Relaxed point defects in PbZn31Te32 (Pm)

Each is one defect in a periodic cell, named by the atoms that it adds and removes. Nearby atoms may have rearranged, and its site needn't be the most stable one. Unless it was free, the lattice is the bulk crystal's, which may come from another functional.

Zn in place of one Te atom (Pb2Te63Zn63, charge -3, atomic moments summing to 0.5 μB), loosely relaxed in r2SCAN+rVV10:
128
Lattice="8.6199 -8.6447 -0.1001 8.6199 8.6447 -0.1001 -0.0278 0 24.4811" pbc="T T T"
Zn 12.915 -4.33 -0.128
Zn 12.774 0.024 -0.111
Zn 8.743 4.36 -0.058
Zn 8.752 -4.414 -0.049
Zn 4.297 -4.232 -0.025
Zn 3.628 0.211 0.041
Zn 1.479 -0.128 0.97
Te 10.542 0.002 1.39
Te 10.847 -4.542 1.497
Te 6.511 -4.312 1.469
Te 6.512 4.311 1.468
Te 10.823 4.544 1.5
Te 5.701 0.009 1.896
Te 14.405 0.009 1.941
Zn 10.706 -2.262 2.823
Zn 2.317 1.244 2.844
Zn 10.734 2.258 2.83
Zn 2.024 -1.431 3.006
Zn 6.302 -2.212 3.12
Zn 6.344 2.203 3.126
Zn 6.367 6.365 3.147
Zn 6.409 -6.364 3.163
Te 8.655 -6.511 4.479
Te 8.564 -2.192 4.489
Te 8.596 2.169 4.499
Te 12.771 -2.259 4.551
Te 12.797 2.254 4.552
Te 8.557 6.468 4.571
Te 4.141 -2.213 4.662
Te 4.186 2.193 4.669
Zn 12.856 -0.005 5.911
Zn 17.118 0.021 5.909
Zn 8.503 -4.385 5.979
Zn 8.579 -0.017 5.973
Zn 8.501 4.312 6.035
Zn 12.722 -4.356 6.09
Zn 4.304 -0.016 6.065
Zn 12.738 4.348 6.095
Te 10.729 -0.01 7.541
Te 14.997 0 7.501
Te 6.377 -4.33 7.604
Te 10.606 -4.338 7.627
Te 2.102 -0.006 7.629
Te 6.458 -0.012 7.603
Te 6.358 4.306 7.616
Te 10.622 4.315 7.639
Zn 15.025 -2.17 8.989
Zn 15.015 2.16 8.996
Zn 10.697 -6.527 9.058
Zn 6.425 -2.177 9.092
Zn 10.705 -2.154 9.059
Zn 6.41 2.149 9.101
Zn 10.7 2.13 9.067
Zn 10.698 6.514 9.057
Te 8.563 -6.5 10.624
Te 8.578 -2.169 10.634
Te 12.886 -2.175 10.566
Te 8.571 2.151 10.634
Te 12.88 2.158 10.573
Te 8.567 6.485 10.623
Te 4.27 -2.169 10.656
Te 4.262 2.149 10.664
Zn 17.203 -0.008 12.02
Zn 8.6 -4.339 12.126
Zn 8.583 -0.01 12.123
Zn 12.901 -0.011 12.061
Zn 8.602 4.322 12.125
Zn 12.902 4.322 12.075
Zn 4.283 -0.011 12.16
Zn 4.284 4.307 12.175
Te 10.768 -4.332 13.641
Te 10.76 -0.003 13.613
Te 15.075 -0.005 13.566
Te 10.77 4.326 13.645
Te 6.462 -4.329 13.685
Te 2.142 -0.001 13.71
Te 6.455 -0.005 13.669
Te 6.464 4.318 13.685
Zn 10.776 -2.151 15.143
Zn 10.778 2.144 15.146
Zn 6.488 -6.502 15.194
Zn 6.484 -2.154 15.193
Zn 2.161 -2.139 15.25
Zn 2.159 2.14 15.25
Zn 6.49 2.145 15.195
Zn 6.485 6.493 15.192
Te 12.961 -2.132 16.616
Te 12.964 2.12 16.616
Te 8.652 -6.496 16.71
Te 8.651 -2.15 16.705
Te 4.345 -2.131 16.724
Te 4.345 2.117 16.716
Te 8.655 2.155 16.712
Te 8.652 6.509 16.704
Zn 4.375 -4.333 18.171
Zn 8.668 -4.32 18.227
Zn 12.991 -0.005 18.211
Zn 4.36 4.31 18.161
Zn 8.678 4.34 18.222
Zn 4.379 -0.002 18.321
Zn 8.66 -0.001 18.271
Zn 0.046 0.004 18.389
Te 10.894 -4.316 19.626
Te 10.908 4.322 19.629
Te 6.488 -4.332 19.695
Te 10.854 0.003 19.75
Te 15.14 0.011 19.732
Te 6.485 4.344 19.663
Te 6.544 0 19.834
Te 2.243 0.005 19.851
Zn 10.948 -2.211 21.228
Zn 10.965 2.215 21.23
Zn 6.554 -6.418 21.339
Zn 2.409 -2.212 21.334
Zn 6.517 -2.249 21.325
Zn 2.368 2.228 21.331
Zn 6.578 2.264 21.275
Zn 6.536 6.434 21.311
Te 8.787 -6.354 22.648
Te 8.788 6.234 22.57
Te 8.774 -2.438 22.651
Te 8.789 2.361 22.665
Te 13.02 -2.141 22.823
Te 13.028 2.2 22.841
Te 4.455 -2.062 22.933
Te 4.486 2.2 22.856
Pb 16.335 -0.08 24.072
Pb 7.92 -0.034 24.282

Pb in place of one Te atom (Pb3Te63Zn62, charge -2), relaxed in r2SCAN+rVV10:
128
Lattice="8.6199 -8.6447 -0.1001 8.6199 8.6447 -0.1001 -0.0278 0 24.4811" pbc="T T T"
Zn 8.71 -4.329 -0.09
Zn 12.799 -0.002 -0.085
Zn 8.711 4.324 -0.09
Pb 1.674 0.001 1.345
Te 10.836 -4.296 1.434
Te 10.585 -0.002 1.424
Te 10.836 4.296 1.435
Te 6.515 -4.32 1.473
Te 6.513 4.313 1.473
Te 5.692 -0.005 1.897
Te 14.485 -0.002 1.921
Zn 10.716 -2.16 2.943
Zn 2.049 -2.02 2.912
Zn 2.055 2.021 2.913
Zn 10.715 2.156 2.941
Zn 6.31 -2.214 3.114
Zn 6.311 2.205 3.111
Zn 6.376 -6.363 3.174
Zn 6.375 6.358 3.174
Te 8.55 -2.166 4.522
Te 8.55 2.161 4.522
Te 8.58 -6.444 4.576
Te 4.142 -2.237 4.643
Te 12.798 -2.241 4.589
Te 4.145 2.233 4.644
Te 12.797 2.237 4.588
Te 8.579 6.439 4.578
Zn 17.169 -0.002 5.916
Zn 4.233 -0.003 6.019
Zn 8.552 -0.003 6.026
Zn 12.867 -0.002 5.976
Zn 12.745 -4.356 6.116
Zn 8.505 -4.313 6.069
Zn 8.504 4.307 6.07
Zn 12.746 4.353 6.115
Te 15.033 -0.003 7.505
Te 6.365 -4.313 7.637
Te 6.395 -0.004 7.582
Te 10.719 -0.001 7.562
Te 6.364 4.31 7.637
Te 10.628 -4.317 7.654
Te 2.106 -0.002 7.651
Te 10.628 4.316 7.652
Zn 15.021 -2.162 9.007
Zn 15.021 2.158 9.006
Zn 10.696 -6.515 9.08
Zn 6.394 -2.147 9.108
Zn 10.7 -2.135 9.094
Zn 6.392 2.143 9.106
Zn 10.701 2.135 9.093
Zn 10.695 6.512 9.08
Te 8.561 -6.491 10.634
Te 8.557 -2.155 10.634
Te 12.886 -2.16 10.582
Te 8.556 2.152 10.632
Te 12.886 2.157 10.581
Te 8.561 6.488 10.634
Te 4.257 -2.159 10.678
Te 4.258 2.152 10.678
Zn 17.198 -0.002 12.028
Zn 8.588 -4.324 12.129
Zn 12.895 -4.329 12.084
Zn 8.575 -0.001 12.131
Zn 12.896 -0.002 12.083
Zn 8.588 4.319 12.128
Zn 12.895 4.323 12.085
Zn 4.271 -0.004 12.181
Te 10.759 -4.323 13.641
Te 10.75 -0.002 13.618
Te 15.076 -0.002 13.574
Te 10.759 4.318 13.642
Te 6.456 -4.325 13.689
Te 2.132 -0.001 13.72
Te 6.45 -0.003 13.675
Te 6.455 4.321 13.688
Zn 10.774 -2.148 15.144
Zn 10.775 2.144 15.145
Zn 6.491 -6.497 15.191
Zn 6.483 -2.153 15.19
Zn 2.154 -2.15 15.241
Zn 2.154 2.147 15.242
Zn 6.483 2.149 15.19
Zn 6.491 6.494 15.19
Te 12.965 -2.127 16.607
Te 12.966 2.125 16.609
Te 8.655 -6.497 16.708
Te 8.649 -2.153 16.704
Te 4.339 -2.131 16.71
Te 4.339 2.129 16.711
Te 8.649 2.151 16.704
Te 8.655 6.495 16.707
Zn 4.372 -4.326 18.149
Zn 4.372 4.324 18.148
Zn 8.676 -4.325 18.215
Zn 13.004 -0.002 18.192
Zn 8.675 4.323 18.216
Zn 4.363 -0.002 18.288
Zn 8.661 -0.001 18.257
Zn 0.049 -0.001 18.368
Te 10.908 -4.312 19.618
Te 10.908 4.311 19.618
Te 6.49 -4.333 19.672
Te 10.863 -0.002 19.728
Te 15.155 -0.001 19.723
Te 6.488 4.329 19.673
Te 2.242 0 19.844
Te 6.527 -0.001 19.795
Zn 10.979 -2.203 21.203
Zn 10.979 2.201 21.203
Zn 6.571 -6.421 21.296
Zn 2.387 -2.226 21.301
Zn 6.551 -2.235 21.255
Zn 2.387 2.226 21.301
Zn 6.551 2.232 21.257
Zn 6.571 6.418 21.295
Te 8.804 -6.256 22.606
Te 8.779 -2.367 22.613
Te 8.781 2.363 22.613
Te 8.804 6.253 22.607
Te 13.053 -2.146 22.814
Te 13.053 2.142 22.815
Te 4.474 -2.166 22.872
Te 4.474 2.162 22.873
Pb 16.412 0.001 24.032
Pb 7.962 -0.002 24.323
Zn 4.317 -4.317 24.426
Zn 3.783 -0.003 24.376
Zn 4.317 4.314 24.424

Pb in place of one Te atom (Pb3Te63Zn62, charge -1, atomic moments summing to 0.5 μB), loosely relaxed in r2SCAN+rVV10:
128
Lattice="8.6199 -8.6447 -0.1001 8.6199 8.6447 -0.1001 -0.0278 0 24.4811" pbc="T T T"
Pb 8.107 0.001 -0.075
Pb 17.043 0 -0.117
Zn 4.324 -4.321 -0.046
Zn 4.324 4.318 -0.047
Te 10.795 -4.281 1.415
Te 10.794 4.276 1.414
Te 6.483 -4.309 1.473
Te 10.706 -0.001 1.464
Te 6.483 4.304 1.474
Pb 2.272 -0.002 1.684
Te 14.609 -0.004 1.739
Te 5.72 -0.002 1.881
Zn 10.702 6.453 2.95
Zn 10.703 -6.457 2.951
Zn 14.963 -2.257 3.025
Zn 10.706 -2.166 2.962
Zn 10.707 2.161 2.962
Zn 14.963 2.251 3.023
Zn 6.298 -2.219 3.127
Zn 6.298 2.214 3.128
Te 8.544 -2.161 4.517
Te 8.544 2.158 4.517
Te 8.55 -6.447 4.553
Te 12.812 -2.216 4.563
Te 12.814 2.214 4.563
Te 8.551 6.444 4.554
Te 4.185 -2.268 4.711
Te 4.186 2.265 4.713
Zn 17.174 -0.001 5.919
Zn 8.553 -0.002 6.034
Zn 12.864 -0.001 5.982
Zn 8.516 -4.309 6.061
Zn 4.235 -0.002 6.061
Zn 8.516 4.306 6.061
Zn 12.804 -4.301 6.153
Zn 12.802 4.299 6.153
Te 15.035 -0.001 7.495
Te 10.644 -4.31 7.631
Te 2.095 -0.001 7.649
Te 6.407 -0.001 7.591
Te 10.719 -0.001 7.555
Te 10.643 4.306 7.632
Te 6.405 -4.332 7.657
Te 6.406 4.329 7.658
Zn 15.034 -2.143 9.026
Zn 15.035 2.141 9.027
Zn 10.695 -6.504 9.073
Zn 6.396 -2.149 9.114
Zn 10.694 -2.137 9.092
Zn 6.396 2.147 9.116
Zn 10.694 2.135 9.093
Zn 10.695 6.501 9.072
Te 8.574 -6.493 10.641
Te 8.557 -2.154 10.634
Te 12.882 -2.16 10.571
Te 8.558 2.151 10.635
Te 12.882 2.155 10.571
Te 8.573 6.49 10.64
Te 4.255 -2.161 10.667
Te 4.254 2.156 10.668
Zn 17.203 -0.002 12.037
Zn 8.582 -4.322 12.132
Zn 12.89 -4.325 12.078
Zn 8.574 -0.002 12.135
Zn 12.888 -0.002 12.076
Zn 8.582 4.318 12.132
Zn 12.89 4.32 12.078
Zn 4.27 -0.003 12.171
Te 10.754 -4.325 13.637
Te 10.748 -0.002 13.62
Te 15.067 -0.002 13.566
Te 10.754 4.319 13.636
Te 6.446 -4.323 13.684
Te 2.136 -0.002 13.722
Te 6.441 -0.001 13.672
Te 6.446 4.319 13.684
Zn 10.763 -2.154 15.138
Zn 10.764 2.149 15.14
Zn 6.477 -6.497 15.178
Zn 2.149 -2.153 15.238
Zn 6.473 -2.152 15.184
Zn 2.15 2.149 15.239
Zn 6.472 2.149 15.184
Zn 6.477 6.493 15.179
Te 12.951 -2.137 16.604
Te 12.952 2.134 16.605
Te 8.638 -6.503 16.694
Te 8.633 -2.153 16.699
Te 4.33 -2.137 16.714
Te 4.331 2.134 16.716
Te 8.632 2.149 16.698
Te 8.639 6.5 16.695
Zn 4.352 -4.327 18.156
Zn 8.647 -4.331 18.188
Zn 8.64 -0.002 18.242
Zn 12.969 -0.002 18.156
Zn 4.351 4.325 18.156
Zn 8.648 4.327 18.188
Zn 4.341 -0.003 18.274
Zn 0.029 -0.001 18.352
Te 10.864 -4.307 19.61
Te 10.864 4.305 19.609
Te 6.475 -4.35 19.678
Te 10.836 -0.002 19.711
Te 15.116 -0.004 19.688
Te 6.474 4.347 19.677
Te 2.211 -0.002 19.837
Te 6.502 -0.003 19.785
Zn 6.511 -2.233 21.223
Zn 10.923 -2.2 21.18
Zn 6.511 2.229 21.22
Zn 10.924 2.197 21.178
Zn 6.49 -6.456 21.269
Zn 2.302 -2.233 21.273
Zn 2.303 2.23 21.272
Zn 6.489 6.45 21.27
Te 8.719 -6.273 22.608
Te 8.726 -2.357 22.61
Te 8.726 2.355 22.608
Te 8.718 6.271 22.61
Te 4.416 -2.209 22.824
Te 12.998 -2.157 22.795
Te 4.417 2.207 22.823
Te 12.999 2.155 22.795
Zn 3.919 -0.001 24.198
Zn 12.776 -0.001 24.329
Zn 8.628 -4.319 24.375
Zn 8.627 4.316 24.374

Pb in place of one Zn atom (Pb3Te64Zn61, charge +2), relaxed in r2SCAN+rVV10:
128
Lattice="8.6199 -8.6447 -0.1001 8.6199 8.6447 -0.1001 -0.0278 0 24.4811" pbc="T T T"
Zn 8.594 -4.321 -0.064
Zn 12.923 -4.257 -0.092
Zn 8.595 4.318 -0.064
Zn 12.923 4.256 -0.091
Pb 8.372 0 0.202
Pb 17.177 -0.002 0.299
Te 10.77 -4.331 1.433
Te 10.77 4.329 1.434
Te 6.457 -4.291 1.502
Te 10.988 -0.001 1.528
Te 6.457 4.288 1.501
Te 5.727 -0.001 1.57
Te 14.568 -0.002 1.599
Te 2.72 0 1.917
Zn 14.964 -2.256 3
Zn 10.758 -2.213 3.022
Zn 10.758 2.21 3.023
Zn 14.965 2.25 3
Zn 10.798 -6.362 3.127
Zn 6.337 -2.12 3.072
Zn 6.336 2.117 3.072
Zn 10.798 6.361 3.126
Te 8.568 -6.501 4.502
Te 8.562 -2.136 4.477
Te 8.562 2.133 4.477
Te 8.568 6.498 4.502
Te 12.868 -2.208 4.578
Te 12.869 2.206 4.579
Te 4.302 -2.239 4.736
Te 4.302 2.238 4.737
Zn 8.554 -4.31 6.021
Zn 12.884 -0.001 6.039
Zn 17.199 -0.002 5.975
Zn 8.553 4.308 6.02
Zn 8.585 -0.002 6.054
Zn 12.876 -4.291 6.179
Zn 4.266 -0.001 6.151
Zn 12.876 4.29 6.178
Te 15.062 -0.001 7.509
Te 6.473 -4.335 7.643
Te 10.676 -4.311 7.583
Te 6.453 -0.001 7.609
Te 10.733 -0.001 7.557
Te 6.473 4.331 7.644
Te 10.676 4.308 7.583
Te 2.112 -0.002 7.664
Zn 15.064 -2.149 9.047
Zn 15.063 2.146 9.048
Zn 10.706 -6.483 9.082
Zn 6.441 -2.156 9.138
Zn 10.708 -2.146 9.093
Zn 10.709 2.144 9.094
Zn 6.44 2.152 9.139
Zn 10.706 6.479 9.082
Te 8.594 -6.491 10.649
Te 4.276 -2.174 10.645
Te 8.589 -2.155 10.648
Te 12.898 -2.164 10.552
Te 4.275 2.169 10.646
Te 8.59 2.154 10.648
Te 12.899 2.16 10.553
Te 8.595 6.488 10.649
Zn 8.591 -4.322 12.148
Zn 12.9 -4.321 12.069
Zn 4.273 -0.002 12.137
Zn 12.9 -0.003 12.057
Zn 17.218 -0.001 12.053
Zn 8.591 4.319 12.148
Zn 12.901 4.316 12.069
Zn 8.589 -0.001 12.153
Te 10.77 -4.328 13.635
Te 10.771 -0.002 13.622
Te 15.063 -0.001 13.565
Te 10.77 4.324 13.635
Te 6.443 -4.325 13.684
Te 2.159 -0.002 13.722
Te 6.424 0 13.657
Te 6.443 4.324 13.684
Zn 10.771 -2.158 15.124
Zn 15.078 -2.149 15.072
Zn 15.078 2.147 15.071
Zn 10.771 2.155 15.124
Zn 2.156 -2.154 15.227
Zn 6.428 -2.147 15.165
Zn 6.428 2.147 15.165
Zn 2.157 2.151 15.227
Te 12.94 -2.143 16.629
Te 12.941 2.141 16.629
Te 8.632 -6.511 16.68
Te 8.609 -2.14 16.655
Te 8.609 2.139 16.655
Te 8.632 6.509 16.68
Te 4.309 -2.157 16.755
Te 4.31 2.156 16.755
Zn 8.588 -4.318 18.1
Zn 12.941 -0.001 18.146
Zn 8.587 4.316 18.101
Zn 4.326 -4.343 18.208
Zn 8.627 -0.001 18.18
Zn 4.325 4.341 18.208
Zn -0.009 -0.001 18.317
Zn 4.31 -0.001 18.258
Te 10.755 -4.233 19.61
Te 10.756 4.232 19.61
Te 6.491 -4.351 19.711
Te 10.789 -0.001 19.707
Te 15.095 -0.001 19.686
Te 6.49 4.35 19.711
Te 6.495 -0.001 19.76
Te 2.172 -0.001 19.869
Zn 10.828 -6.303 21.125
Zn 10.829 6.302 21.125
Zn 6.543 -2.193 21.185
Zn 10.823 -2.148 21.197
Zn 10.823 2.147 21.197
Zn 6.543 2.192 21.185
Zn 6.445 -6.473 21.255
Zn 6.445 6.472 21.254
Te 4.419 -2.418 22.737
Te 12.941 -2.189 22.746
Te 12.941 2.189 22.746
Te 4.418 2.418 22.736
Te 8.614 -6.398 22.786
Te 8.659 -2.249 22.766
Te 8.659 2.247 22.766
Te 8.615 6.395 22.785
Pb 2.824 0 23.337
Zn 12.801 0 24.106

Pb in place of one Zn atom (Pb3Te64Zn61, charge +1, atomic moments summing to 0.6 μB), relaxed in r2SCAN+rVV10:
128
Lattice="8.6199 -8.6447 -0.1001 8.6199 8.6447 -0.1001 -0.0278 0 24.4811" pbc="T T T"
Zn 8.626 -4.332 -0.079
Zn 12.948 -4.253 -0.095
Zn 8.626 4.329 -0.08
Zn 12.948 4.252 -0.095
Pb 8.255 0 0.039
Pb 16.99 -0.001 0.106
Te 10.788 -4.324 1.439
Te 10.787 4.323 1.439
Te 6.486 -4.295 1.5
Te 10.828 0 1.528
Te 6.485 4.292 1.5
Te 5.72 -0.001 1.642
Te 14.539 -0.002 1.759
Te 2.34 0 1.927
Zn 10.747 -2.195 3.021
Zn 10.746 2.193 3.022
Zn 6.352 -6.364 3.14
Zn 10.757 -6.358 3.134
Zn 6.352 -2.103 3.061
Zn 6.351 2.101 3.062
Zn 6.352 6.362 3.139
Zn 10.757 6.357 3.133
Te 8.561 -2.151 4.505
Te 8.56 2.149 4.505
Te 8.558 -6.465 4.564
Te 12.851 -2.224 4.596
Te 12.851 2.223 4.596
Te 8.558 6.464 4.563
Te 4.287 -2.237 4.72
Te 4.286 2.234 4.721
Zn 8.586 -0.001 6.048
Zn 12.887 -0.001 6.027
Zn 17.199 -0.001 5.976
Zn 8.547 -4.293 6.068
Zn 4.265 -0.002 6.133
Zn 8.547 4.292 6.067
Zn 12.856 -4.312 6.179
Zn 12.856 4.31 6.179
Te 15.058 -0.001 7.515
Te 10.679 -4.317 7.618
Te 6.449 0 7.61
Te 10.737 -0.001 7.562
Te 10.679 4.315 7.617
Te 6.449 -4.324 7.664
Te 2.118 -0.002 7.67
Te 6.45 4.324 7.664
Zn 15.058 -2.147 9.048
Zn 15.058 2.147 9.048
Zn 10.716 -6.497 9.096
Zn 6.433 -2.145 9.143
Zn 10.721 -2.142 9.1
Zn 6.433 2.145 9.143
Zn 10.721 2.14 9.1
Zn 10.715 6.494 9.096
Te 8.593 -6.491 10.65
Te 8.59 -2.155 10.646
Te 12.902 -2.164 10.571
Te 8.59 2.152 10.646
Te 12.902 2.16 10.571
Te 8.593 6.488 10.65
Te 4.278 -2.168 10.667
Te 4.279 2.164 10.667
Zn 17.218 -0.002 12.045
Zn 8.589 -4.321 12.143
Zn 12.897 -4.323 12.083
Zn 8.588 -0.001 12.145
Zn 12.899 -0.002 12.068
Zn 8.589 4.318 12.143
Zn 12.898 4.319 12.082
Zn 4.274 -0.002 12.158
Te 10.762 -4.329 13.639
Te 10.764 -0.001 13.619
Te 15.072 -0.001 13.56
Te 10.763 4.324 13.638
Te 6.448 -4.326 13.686
Te 2.151 -0.001 13.723
Te 6.434 -0.002 13.656
Te 6.448 4.324 13.686
Zn 10.763 -2.155 15.125
Zn 10.764 2.152 15.125
Zn 6.473 -6.502 15.169
Zn 2.151 -2.152 15.231
Zn 6.44 -2.146 15.162
Zn 2.152 2.148 15.232
Zn 6.44 2.143 15.162
Zn 6.473 6.5 15.17
Te 12.947 -2.131 16.602
Te 12.947 2.128 16.603
Te 8.636 -6.516 16.687
Te 4.318 -2.145 16.73
Te 8.611 -2.142 16.661
Te 4.318 2.143 16.731
Te 8.611 2.139 16.66
Te 8.636 6.512 16.686
Zn 8.597 -4.321 18.114
Zn 12.946 -0.002 18.146
Zn 8.597 4.318 18.114
Zn 4.342 -4.343 18.154
Zn 8.633 -0.001 18.192
Zn 4.341 4.34 18.155
Zn 0.007 -0.002 18.341
Zn 4.321 -0.002 18.258
Te 10.801 -4.229 19.563
Te 10.802 4.228 19.562
Te 6.476 -4.364 19.679
Te 10.804 -0.001 19.707
Te 15.098 -0.001 19.686
Te 6.476 4.363 19.68
Te 6.5 -0.001 19.763
Te 2.2 -0.001 19.861
Zn 10.895 -6.288 21.094
Zn 10.896 6.286 21.094
Zn 6.562 -2.222 21.17
Zn 10.875 -2.169 21.188
Zn 6.562 2.22 21.169
Zn 10.877 2.167 21.187
Zn 6.461 -6.468 21.261
Zn 6.46 6.467 21.261
Te 8.686 -6.326 22.674
Te 4.446 -2.408 22.745
Te 8.7 -2.322 22.686
Te 8.701 2.32 22.684
Te 4.446 2.407 22.745
Te 8.687 6.323 22.673
Te 12.971 -2.152 22.784
Te 12.972 2.151 22.784
Pb 2.815 0 23.4
Zn 12.779 -0.001 24.26
